Relaxed structures: I4/mcm Cr5B3(101) on P63/mmc Ru(10-10)

3 cells of Cr5B3(101) on 8 of Ru(10-10), with [010] along [1-210]; the film is strained by +1.4% and −0.1% in the plane and −0.1% along its normal. The learned potential PET-MAD placed the film on the substrate, for up to three pairs of terminations. DFT then relaxed up to 6 Å on each side of the interface, with the rest of the substrate held and the rest of the film rigid, and the same atoms of each slab alone.

The strained slab of I4/mcm Cr5B3(101) alone (45 B and 75 Cr atoms), relaxed in r2SCAN+rVV10:
120
Lattice="-5.3983 0 0 -2.6992 -17.0677 0 0 0 24" pbc="T T F"
Cr -3.59 -15.394 6.497
Cr -6.29 -9.704 6.497
Cr -3.59 -4.015 6.497
B -5.171 -11.492 6.561
B -2.472 -5.803 6.561
B -5.171 -0.114 6.561
Cr -6.391 -15.748 7.213
Cr -7.207 -11.67 7.197
Cr -3.692 -10.058 7.213
Cr -4.508 -5.981 7.197
Cr -0.993 -4.369 7.213
Cr -1.809 -0.292 7.197
Cr -5.515 -13.548 7.389
B -3.849 -12.221 7.373
Cr -2.816 -7.859 7.389
B -1.15 -6.532 7.373
Cr -5.515 -2.169 7.389
B -3.849 -0.843 7.373
Cr -2.779 -14.035 7.995
Cr -5.478 -8.345 7.995
Cr -2.779 -2.656 7.995
B -4.561 -15.331 8.386
B -1.861 -9.642 8.386
B -4.561 -3.953 8.386
Cr -2.76 -16.704 8.688
Cr -5.459 -11.015 8.688
Cr -2.76 -5.326 8.688
B -6.638 -12.816 8.949
B -3.938 -7.126 8.949
B -1.239 -1.437 8.949
Cr -2.796 -11.419 9.374
Cr -5.495 -5.73 9.374
Cr -2.796 -0.041 9.374
Cr -4.548 -13.101 9.486
Cr -1.849 -7.412 9.486
Cr -4.548 -1.723 9.486
Cr -6.326 -14.862 9.654
Cr -3.627 -9.173 9.654
Cr -0.928 -3.483 9.654
B -2.494 -13.439 10.057
B -5.193 -7.75 10.057
B -2.494 -2.061 10.057
Cr -3.616 -15.264 10.389
Cr -6.315 -9.574 10.389
Cr -3.616 -3.885 10.389
B -7.248 -16.626 10.703
B -4.549 -10.937 10.703
B -1.85 -5.248 10.703
Cr -6.325 -12.304 11.011
Cr -3.626 -6.614 11.011
Cr -0.927 -0.925 11.011
B -5.179 -14.119 11.316
B -2.48 -8.43 11.316
B -5.179 -2.741 11.316
Cr -3.626 -12.702 11.764
Cr -6.325 -7.013 11.764
Cr -3.626 -1.324 11.764
Cr -7.246 -14.431 11.881
Cr -4.547 -8.742 11.881
Cr -1.847 -3.053 11.881
Cr -5.471 -16.161 11.999
Cr -2.772 -10.472 11.999
Cr -5.471 -4.782 11.999
B -3.912 -14.741 12.44
B -6.611 -9.052 12.44
B -3.912 -3.363 12.44
Cr -2.772 -16.569 12.732
Cr -5.471 -10.88 12.732
Cr -2.772 -5.19 12.732
B -7.25 -12.232 13.061
B -4.551 -6.542 13.061
B -1.852 -0.853 13.061
Cr -5.47 -13.582 13.38
Cr -2.77 -7.893 13.38
Cr -5.47 -2.204 13.38
B -6.608 -15.429 13.673
B -3.908 -9.74 13.673
B -1.209 -4.051 13.673
Cr -2.765 -13.996 14.112
Cr -5.464 -8.307 14.112
Cr -2.765 -2.618 14.112
Cr -4.55 -15.75 14.24
Cr -1.851 -10.061 14.24
Cr -4.55 -4.371 14.24
Cr -3.605 -11.758 14.383
Cr -6.304 -6.069 14.383
Cr -3.605 -0.38 14.383
B -7.867 -16.057 14.784
B -5.168 -10.367 14.784
B -2.469 -4.678 14.784
Cr -6.321 -12.163 15.069
Cr -3.622 -6.473 15.069
Cr -0.923 -0.784 15.069
B -4.532 -13.496 15.434
B -1.833 -7.807 15.434
B -4.532 -2.118 15.434
Cr -6.294 -14.855 15.707
Cr -3.595 -9.166 15.707
Cr -0.896 -3.477 15.707
B -5.215 -16.69 16.203
B -2.515 -11 16.203
B -5.215 -5.311 16.203
Cr -3.584 -15.318 16.38
Cr -6.283 -9.629 16.38
Cr -3.584 -3.94 16.38
Cr -2.738 -13.055 16.623
Cr -5.437 -7.366 16.623
Cr -2.738 -1.677 16.623
Cr -7.308 -17.016 16.667
Cr -4.609 -11.326 16.667
Cr -1.91 -5.637 16.667
B -6.628 -11.662 17.137
B -3.929 -5.973 17.137
B -1.23 -0.284 17.137
Cr -5.659 -13.502 17.31
Cr -2.96 -7.812 17.31
Cr -5.659 -2.123 17.31
B -7.359 -14.785 17.479
B -4.659 -9.095 17.479
B -1.96 -3.406 17.479
